Relaxed surfaces of VSbO5 (P21/c)

Miller indices refer to the conventional cell with roughly a = 12.2 Å, b = 4.7 Å, c = 5.4 Å, beta = 104.2°. A slab's termination, or an adsorbate's site, needn't be the most stable one. Unless it was free, the lattice is the bulk crystal's, which may come from another functional.

A (100) slab (40 O, 8 Sb and 8 V atoms), relaxed in r2SCAN+rVV10 with the first 32 atoms held:
56
Lattice="4.6958 0 0 0 5.4021 0 0 0 37.3052" pbc="T T F"
O 1.564 2.008 12.132
O 0.784 4.709 12.132
O 3.132 0.356 13.297
O 3.911 3.057 13.297
Sb 2.312 2.03 14.108
Sb 0.036 4.731 14.108
O 0.721 1.045 14.533
O 1.627 3.746 14.533
O 3.077 1.753 15.841
O 3.966 4.454 15.841
O 0.885 2.7 17.028
O 1.463 5.401 17.028
V 2.402 1.262 17.425
V 4.642 3.963 17.425
O 3.827 0.497 18.149
O 3.217 3.198 18.149
O 1.479 1.531 19.156
O 0.869 4.232 19.156
V 0.054 0.766 19.881
V 2.294 3.467 19.881
O 3.811 2.029 20.277
O 3.233 4.73 20.277
O 0.73 0.275 21.464
O 1.618 2.976 21.464
O 3.069 0.983 22.772
O 3.975 3.684 22.772
Sb 2.384 2.698 23.198
Sb 4.66 5.399 23.198
O 0.784 1.672 24.008
O 1.564 4.373 24.008
O 3.911 0.019 25.173
O 3.132 2.72 25.173
O 1.558 0.701 6.889
O 0.789 3.402 6.889
O 3.172 2.588 8.03
O 3.871 5.289 8.03
V 2.511 0.959 8.105
V 4.533 3.66 8.105
O 1.578 0.587 9.602
O 0.769 3.288 9.602
O 3.933 1.343 10.847
O 3.111 4.044 10.847
Sb 2.37 0.327 11.319
Sb 4.674 3.028 11.319
Sb 0.022 1.701 25.986
Sb 2.326 4.402 25.986
O 1.585 0.685 26.458
O 0.763 3.386 26.458
O 3.926 1.44 27.703
O 3.117 4.141 27.703
V 0.163 1.069 29.201
V 2.185 3.77 29.201
O 1.523 2.141 29.275
O 0.824 4.842 29.275
O 3.906 1.327 30.416
O 3.137 4.028 30.416
